Relaxed structures from a DFT study of a Ga dangling bond (backed by three N) near the interface of SiO2 on the polar faces of Al0.25Ga0.75N

They can include metastable forms and reference structures, such as a clean host or a free molecule. Learned potentials proposed many of the starting structures, and made any amorphous part.

A periodic cell (Al40Ga118H12N150O146Si66), relaxed in HSE06:
532
Lattice="11.0371 11.4701 0 -11.9201 11.4701 0 0.8757 -0.6175 24.9292" pbc="T T T"
N -2.982 7.176 0.494
N -9.175 8.835 0.457
N 2.303 8.835 0.457
N -3.424 18.646 0.494
N -6.853 11.061 0.601
N 4.625 11.061 0.601
N -2.074 4.155 0.695
N 3.296 5.713 0.731
N 0.164 6.443 0.719
N -6.055 7.93 0.7
N 5.424 7.93 0.7
N -2.516 15.625 0.695
N 2.855 17.183 0.731
N -0.278 17.913 0.719
N -5.679 16.36 0.755
N 5.799 16.36 0.755
N -1.106 1.132 0.941
N 1.036 3.391 0.862
N -0.72 9.562 0.854
N -3.693 10.319 0.858
N 7.786 10.319 0.858
N -10.035 11.882 0.879
N 1.443 11.882 0.879
N -1.547 12.602 0.941
N -4.695 13.372 0.881
N 6.784 13.372 0.881
N 0.594 14.861 0.862
N -1.162 21.032 0.854
N -7.785 14.161 0.963
N 3.694 14.161 0.963
Ga -1.183 7.711 1.24
Ga -7.383 9.297 1.225
Ga 4.095 9.298 1.225
Ga -1.624 19.181 1.24
Ga -0.323 4.696 1.348
Ga -3.449 5.406 1.256
Ga 1.924 7.031 1.276
Ga -4.257 8.509 1.314
Ga 7.222 8.509 1.314
Al -10.423 10.062 1.288
Al 1.056 10.062 1.288
Ga -8.172 12.315 1.324
Ga 3.306 12.315 1.324
Ga -0.764 16.166 1.348
Ga -3.89 16.876 1.256
Ga 1.482 18.501 1.276
Ga -2.465 2.392 1.416
Ga 2.79 3.97 1.435
Al 5.021 6.17 1.384
Al -1.989 10.853 1.444
Al 9.489 10.853 1.444
Ga -5.125 11.552 1.36
Ga 6.353 11.552 1.36
Ga -2.907 13.862 1.416
Ga 2.348 15.44 1.435
Al 4.579 17.64 1.384
Al 0.594 1.652 1.466
Al 0.153 13.122 1.466
Ga -6.01 14.639 1.509
Ga 5.468 14.639 1.509
N -3.442 5.45 3.245
N -1.203 7.72 3.218
N -7.37 9.227 3.226
N 4.109 9.227 3.226
N 1.105 9.982 3.206
N -3.884 16.921 3.245
N -1.645 19.19 3.218
N 0.664 21.452 3.206
N 0.629 1.644 3.328
N -0.308 4.691 3.292
N 5.008 6.218 3.284
N 1.974 7.013 3.261
N -4.317 8.484 3.262
N 7.161 8.484 3.262
N -2.032 10.794 3.316
N 9.446 10.794 3.316
N -5.144 11.558 3.309
N 6.334 11.558 3.309
N -8.191 12.325 3.294
N 3.288 12.325 3.294
N 0.187 13.114 3.328
N -0.749 16.161 3.292
N 4.566 17.689 3.284
N 1.532 18.484 3.261
N 2.809 3.998 3.368
N -2.945 13.876 3.357
N 8.534 13.876 3.357
N -6.009 14.676 3.42
N 5.469 14.676 3.42
N 2.368 15.468 3.368
Ga 1.032 3.437 3.949
Ga -2.086 4.211 3.928
Al 3.264 5.75 3.912
Ga 0.166 6.482 3.878
Ga -2.964 7.222 3.896
Al -6.053 7.988 3.868
Al 5.425 7.988 3.868
Al 2.386 8.759 3.886
Ga -0.694 9.5 3.863
Ga -3.817 10.273 3.918
Ga 7.662 10.273 3.918
Ga -6.903 11.02 3.922
Ga 4.576 11.02 3.922
Ga -9.968 11.797 3.879
Ga 1.511 11.797 3.879
Ga -1.594 12.594 3.931
Ga 9.885 12.594 3.931
Ga 0.59 14.907 3.949
Ga -2.528 15.681 3.928
Al -5.598 16.447 3.924
Al 5.88 16.447 3.924
Al 2.822 17.22 3.912
Ga -0.275 17.952 3.878
Ga -3.405 18.692 3.896
Al 1.945 20.229 3.886
Ga -1.135 20.97 3.863
Ga -4.708 13.343 3.972
Ga 6.77 13.343 3.972
Ga -7.796 14.126 3.951
Ga 3.682 14.126 3.951
N 3.235 5.757 5.814
N -2.954 7.247 5.848
N -6.061 8.027 5.779
N 5.417 8.027 5.779
N 2.406 8.739 5.812
N -0.701 9.512 5.811
N -9.98 11.81 5.824
N 1.499 11.81 5.824
N -5.593 16.445 5.818
N 5.886 16.445 5.818
N 2.793 17.227 5.814
N -3.395 18.717 5.848
N 1.965 20.209 5.812
N -1.143 20.982 5.811
N 0.997 3.444 5.879
N -2.036 4.215 5.873
N 0.188 6.452 5.851
N -3.854 10.309 5.874
N 7.625 10.309 5.874
N -6.879 11.008 5.886
N 4.6 11.008 5.886
N -1.599 12.583 5.865
N 9.879 12.583 5.865
N -4.727 13.31 5.906
N 6.751 13.31 5.906
N -7.805 14.12 5.889
N 3.674 14.12 5.889
N 0.555 14.915 5.879
N -2.478 15.686 5.873
N -0.254 17.923 5.851
Al 1.929 6.983 6.421
Al -7.334 9.254 6.448
Al 4.145 9.254 6.448
Ga -2.045 10.781 6.445
Ga 9.433 10.781 6.445
Al 1.488 18.453 6.421
Ga 0.618 1.622 6.469
Ga 2.782 3.96 6.454
Al -0.294 4.697 6.451
Ga -3.398 5.465 6.515
Ga 5.013 6.249 6.499
Ga -1.174 7.744 6.457
Ga -4.302 8.507 6.494
Ga 7.176 8.508 6.494
Ga 1.058 10.032 6.452
Al -5.153 11.557 6.482
Al 6.326 11.557 6.482
Ga -8.22 12.311 6.477
Ga 3.259 12.311 6.477
Ga 0.177 13.092 6.469
Ga -2.936 13.868 6.455
Ga 8.542 13.868 6.455
Ga -6.022 14.658 6.487
Ga 5.457 14.658 6.487
Ga 2.34 15.43 6.454
Al -0.735 16.167 6.451
Ga -3.839 16.935 6.515
Ga 4.572 17.719 6.499
Ga -1.615 19.214 6.457
Ga 0.616 21.502 6.452
N -0.294 4.667 8.335
N 1.932 6.962 8.324
N -0.736 16.137 8.335
N 1.49 18.432 8.324
N 0.651 1.577 8.412
N 2.812 3.92 8.388
N -1.201 7.771 8.403
N -7.298 9.231 8.361
N 4.181 9.231 8.361
N -10.411 10.093 8.417
N 1.068 10.093 8.417
N -2.039 10.767 8.381
N 9.44 10.767 8.381
N -5.158 11.577 8.377
N 6.32 11.577 8.377
N -8.247 12.355 8.432
N 3.232 12.355 8.432
N 0.209 13.048 8.412
N -2.941 13.855 8.373
N 8.537 13.855 8.373
N -6.053 14.699 8.44
N 5.425 14.699 8.44
N 2.37 15.39 8.388
N -1.642 19.241 8.403
N -3.442 5.444 8.467
N 5.063 6.247 8.493
N -4.343 8.482 8.459
N 7.135 8.482 8.459
N -3.884 16.914 8.467
N 4.621 17.717 8.493
Ga 0.118 6.463 8.932
Ga 2.384 8.762 8.909
Al -7.802 14.147 8.935
Al 3.677 14.147 8.935
Ga -0.323 17.933 8.932
Ga 1.943 20.232 8.909
Ga 1.033 3.39 9.03
Ga -2.062 4.165 9.012
Ga 3.28 5.684 9.025
Ga -3.819 10.282 8.996
Ga 7.66 10.282 8.996
Ga -6.915 11.04 9.019
Ga 4.563 11.04 9.019
Al -9.964 11.839 9.038
Al 1.515 11.839 9.038
Ga -1.61 12.571 8.965
Ga 9.869 12.571 8.965
Ga -4.711 13.38 9.017
Ga 6.768 13.38 9.017
Ga 0.592 14.861 9.03
Ga -2.503 15.635 9.012
Ga 2.838 17.154 9.025
Ga -2.964 7.24 9.1
Al -6.054 8.007 9.146
Al 5.425 8.007 9.146
Ga -0.701 9.537 9.069
Al -5.599 16.422 9.132
Al 5.88 16.422 9.132
Ga -3.405 18.71 9.1
Ga -1.142 21.007 9.069
N 2.36 8.688 10.845
N -7.833 14.194 10.772
N 3.646 14.194 10.772
N 1.919 20.158 10.845
N -2.044 4.105 10.922
N 0.156 6.487 10.855
N -3.783 10.291 10.912
N 7.695 10.291 10.912
N -1.62 12.585 10.867
N 9.858 12.585 10.867
N -2.486 15.575 10.922
N -0.285 17.957 10.855
N 0.992 3.308 10.975
N 3.205 5.723 11.008
N -2.943 7.242 11.04
N -6.947 11.021 11.008
N 4.532 11.021 11.008
N -9.93 11.856 10.989
N 1.549 11.856 10.989
N -4.665 13.384 10.965
N 6.814 13.384 10.965
N 0.551 14.778 10.975
N 2.763 17.193 11.008
N -3.385 18.712 11.04
N -6.134 8.078 11.137
N 5.344 8.078 11.137
N -0.652 9.578 11.068
N -5.605 16.401 11.094
N 5.873 16.401 11.094
N -1.093 21.049 11.068
Al 1.877 6.953 11.161
Al 1.435 18.423 11.161
Al 0.547 1.538 11.545
Ga -0.28 4.672 11.514
Ga -2.045 10.832 11.531
Ga 9.433 10.832 11.531
Ga -5.126 11.582 11.511
Ga 6.353 11.582 11.511
Ga -8.121 12.466 11.478
Ga 3.358 12.466 11.478
Al 0.106 13.009 11.545
Al -2.897 13.838 11.541
Al 8.582 13.838 11.541
Ga -0.722 16.142 11.514
Ga 2.748 3.891 11.641
Ga -10.304 10.048 11.553
Ga 1.174 10.048 11.553
Ga -6.099 14.55 11.572
Ga 5.38 14.55 11.572
Ga 2.307 15.361 11.641
Ga -3.317 5.406 11.657
Ga -1.146 7.737 11.73
Ga -4.259 8.542 11.676
Ga 7.219 8.542 11.676
Al -7.536 9.332 11.651
Al 3.943 9.332 11.651
Ga -3.758 16.876 11.657
Ga -1.587 19.207 11.73
Ga 4.973 6.217 11.793
Ga 4.532 17.687 11.793
O -6.84 13.469 13.03
O 4.639 13.469 13.03
O -8.782 9.718 13.107
O 2.697 9.718 13.107
O 0.234 0.945 13.159
H 2.802 3.783 13.165
O -0.099 5.146 13.249
H -0.937 7.85 13.249
O -0.207 12.415 13.159
O -2.603 13.605 13.231
O 8.876 13.605 13.231
H 2.36 15.253 13.165
O -0.54 16.617 13.249
H -1.379 19.32 13.249
O -4.985 11.399 13.28
O 6.494 11.399 13.28
O -2.784 5.254 13.372
O -3.951 8.92 13.442
O 7.528 8.921 13.442
O -3.226 16.724 13.372
O 4.974 6.057 13.621
O 4.533 17.527 13.621
O -2.397 11.043 13.714
O 9.081 11.043 13.714
Si -1.621 12.552 13.938
Si 9.857 12.552 13.938
Si -3.98 10.412 14.026
Si 7.499 10.412 14.026
Si -1.397 5.236 14.182
Si -1.839 16.706 14.182
Si -6.712 13.745 14.64
Si 4.766 13.745 14.64
O 3.274 7.694 14.662
Si -8.471 9.273 14.688
Si 3.008 9.273 14.688
O 2.832 19.164 14.662
O -5.541 14.886 14.783
O 5.938 14.886 14.783
O -7.091 10.048 14.931
O 4.388 10.048 14.931
Si 4.141 6.352 14.966
Si 3.7 17.822 14.966
O -8.186 14.179 15.147
O 3.292 14.179 15.147
O -1.311 4 15.214
O 3.003 5.219 15.234
O -1.389 6.546 15.171
O -1.752 15.47 15.214
O 2.562 16.689 15.234
O -1.831 18.016 15.171
O -0.845 1.456 15.471
O -4.553 10.479 15.549
O 6.925 10.479 15.549
O -1.287 12.927 15.471
O -6.304 12.487 15.553
O 5.174 12.487 15.553
O 1.16 3.227 15.68
O 0.719 14.697 15.68
Si 2.691 3.742 15.818
O -9.601 9.548 15.813
O 1.877 9.548 15.813
Si 2.25 15.212 15.818
O -3.725 5.58 15.898
Si -6.096 10.92 15.855
Si 5.382 10.92 15.855
O -4.167 17.05 15.898
Si -0.405 2.946 15.999
Si -0.847 14.416 15.999
Si -4.796 15.537 16.075
Si 6.683 15.537 16.075
O -6.428 6.559 16.333
O 5.05 6.559 16.333
Si -2.532 6.657 16.289
Si -2.973 18.128 16.289
O -2.84 8.253 16.528
O 8.639 8.253 16.528
O -0.561 9.646 16.653
O -3.776 14.474 16.737
O 7.703 14.474 16.737
O -1.003 21.116 16.653
Si 0.967 9.389 17.161
O -5.984 15.727 17.162
O 5.495 15.727 17.162
Si 0.526 20.859 17.161
O 2.971 3.788 17.387
Si -2.007 9.381 17.357
Si 9.471 9.381 17.357
O -6.563 10.578 17.355
O 4.916 10.578 17.355
O 2.529 15.258 17.387
O -0.85 3.044 17.565
O -2.872 10.729 17.636
O 8.607 10.729 17.636
O -1.291 14.514 17.565
Si 5.592 5.753 17.668
O -2.013 6.167 17.742
Si 5.15 17.224 17.668
O -2.454 17.637 17.742
O 1.08 7.934 17.915
O 0.639 19.404 17.915
Si -2.402 2.957 18.071
Si -2.843 14.427 18.071
O -10.045 10.534 18.231
O 1.434 10.534 18.23
O -4.558 6.268 18.496
O 6.92 6.268 18.496
Si 3.129 4.605 18.747
O 4.387 5.629 18.727
Si 2.687 16.075 18.747
O 3.946 17.099 18.727
Si -3.047 5.767 18.922
O -1.601 8.905 18.853
Si -6.536 11.011 18.91
Si 4.943 11.011 18.91
O -3.034 13.05 18.868
O 8.444 13.05 18.868
Si -3.489 17.237 18.922
O -2.043 20.375 18.853
O 1.827 5.537 18.976
Si -3.442 11.502 18.965
Si 8.036 11.502 18.965
O 1.385 17.007 18.976
O -2.889 4.155 19.062
O -7.424 12.357 19.115
O 4.055 12.357 19.115
O -3.331 15.625 19.062
O -5.012 11.396 19.191
O 6.466 11.396 19.191
Si 1.384 7.062 19.275
Si 0.943 18.532 19.275
O 3.392 3.423 19.804
O -7.024 9.726 19.791
O 4.455 9.726 19.791
Si -10.229 11.089 19.756
Si 1.25 11.089 19.756
O 2.95 14.894 19.804
O 2.11 1.165 19.964
O 2.613 7.804 20.013
O 1.669 12.636 19.964
O 2.171 19.274 20.013
Si -8.329 13.317 20.074
Si 3.149 13.317 20.074
Si -1.518 9.836 20.186
Si 9.96 9.836 20.186
O -0.28 10.859 20.18
O 11.199 10.859 20.18
O -2.568 6.485 20.282
O 0.101 6.89 20.271
O -2.807 10.785 20.272
O 8.671 10.785 20.272
O -3.009 17.955 20.282
O -0.341 18.36 20.271
Si -8.204 9.098 20.715
Si 3.274 9.098 20.715
O -9.33 10.253 20.801
O 2.148 10.253 20.801
Si -1.292 7.121 21.053
Si -1.734 18.591 21.053
O -1.435 8.712 21.322
O -1.876 20.183 21.322
O -7.574 13.358 21.497
O 3.905 13.358 21.497
O -6.126 11.219 22.107
O 5.353 11.219 22.107
O -7.837 8.654 22.239
O 3.642 8.654 22.239
O -1.385 6.462 22.562
Si -6.673 12.634 22.6
Si 4.806 12.634 22.6
O -1.826 17.932 22.562
O 5.362 4.206 23.236
O -5.331 8.638 23.181
O 6.148 8.638 23.181
O 4.921 15.676 23.236
O 0.001 4.29 23.3
O 1.567 7.312 23.262
O -0.44 15.76 23.3
O 1.126 18.782 23.262
O -1.262 1.923 23.392
O -2.693 4.103 23.399
O 2.765 4.704 23.357
O -4.077 6.259 23.409
O 7.402 6.259 23.409
O -5.484 13.418 23.378
O -1.704 13.393 23.392
O 5.995 13.418 23.378
O -3.135 15.573 23.399
O 2.324 16.174 23.357
O 1.553 0.872 23.523
Ga -5.453 10.377 23.54
Ga 6.026 10.377 23.54
O 1.112 12.342 23.523
O 4.681 6.616 23.56
O -2.744 8.331 23.581
O 8.735 8.331 23.581
Si 2.712 8.377 23.559
O -1.137 10.347 23.645
O 10.341 10.347 23.645
O -3.709 10.906 23.593
O 7.769 10.906 23.593
O 4.24 18.086 23.56
Si 2.271 19.847 23.559
Ga 1.204 5.572 23.693
Si -2.52 6.746 23.683
O -9.451 9.863 23.686
O 2.027 9.863 23.686
O -7.79 12.133 23.742
O 3.689 12.133 23.742
Ga -4.898 15.19 23.733
Ga 6.581 15.19 23.733
Ga 0.762 17.042 23.693
Si -2.962 18.216 23.683
Si -1.263 3.465 23.808
Si -1.705 14.935 23.808
Ga -0.193 0.591 23.89
Si 4.213 5.08 23.859
Si -5.324 7.237 23.854
Si 6.155 7.237 23.854
Ga -0.634 12.061 23.89
Si 3.772 16.55 23.859
Si -2.608 9.854 24.02
Si 8.87 9.854 24.02
Si -9.193 11.414 24.05
Si 2.286 11.414 24.05
H 1.94 2.754 24.767
H 0.101 9.044 24.765
H -3.856 12.724 24.786
H 7.623 12.724 24.786
H 1.498 14.224 24.767
H -0.341 20.514 24.765
H -6.815 13.579 24.88
H 4.664 13.579 24.88
